Orthorhombic LiLaCdSb2 from first principles

LiLaCdSb2 was derived from LiLaCdP2 (Pmmm; itself a randomly generated crystal) by replacing P by Sb.

How was it computed?
VASP relaxed the cell in PBEsol, with PBE PAW potentials (Li_sv, Cd, Sb, La), a 520 eV cutoff, Gaussian smearing of 0.1 eV. A copy was also relaxed with the machine-learned potential PET-OMat-S, r2SCAN (GPAW) and LDA (Quantum ESPRESSO).

Computing times, on virtual CPUs of a shared Intel Xeon server
Method | k-points | One run
PBEsol (VASP) | 9×8×6 | not given
LDA (Quantum ESPRESSO) | 9×8×6 | 1.7 min on 4 CPUs
r2SCAN (GPAW) | 9×8×6 | not given
PET-OMat-S | n/a | under 1 s on 1 CPU
One run is the wall time to compute the 5-atom cell from scratch, at fixed geometry with those k-points, plus any analysis of its bands, orbitals and charges, which differs between methods.

A machine-learned potential finds that this structure, once disturbed, distorts and gains at least 61 meV per atom. The density of states is a broadened average over interpolated bands, and can be 20% or more from the value at the Fermi level itself.

Where are the atoms?
data_LiLaCdSb2
_symmetry_space_group_name_H-M 'Pmmm'
_symmetry_Int_Tables_number 47
_cell_length_a 4.256
_cell_length_b 4.309
_cell_length_c 6.881
_cell_angle_alpha 90
_cell_angle_beta 90
_cell_angle_gamma 90
loop_
_atom_site_label
_atom_site_fract_x
_atom_site_fract_y
_atom_site_fract_z
Li1 0.5 0.5 0
Sb1 0 0.5 0.2833
Cd1 0 0 0
La1 0.5 0 0.5

What is known of its stability?
At 0 K, PBEsol finds a vibration that is very soft or unstable.

What does the calculation predict?
Property | PBEsol | PET-OMat-S | r2SCAN | LDA
Formation energy (eV/atom) | −0.614 | −0.582 | n/a | n/a
Volume per atom (Å³) | 25.24 | 26.59 | 26.34 | 24.41
Bulk modulus (GPa) | 53 | 40 | 50 | n/a
Density of states at E_F (states/eV per atom) | 0.37 | n/a | 0.33 | 0.36
Shear modulus (GPa) | 27 | 23 | 24 | n/a
Debye temperature from elasticity (K) | 228 | 213 | 219 | n/a
Highest phonon at Γ (cm⁻¹) | 355 | 325 | n/a | n/a

It has no band gap in PBEsol, and the states at the Fermi level are mainly Sb p and La d.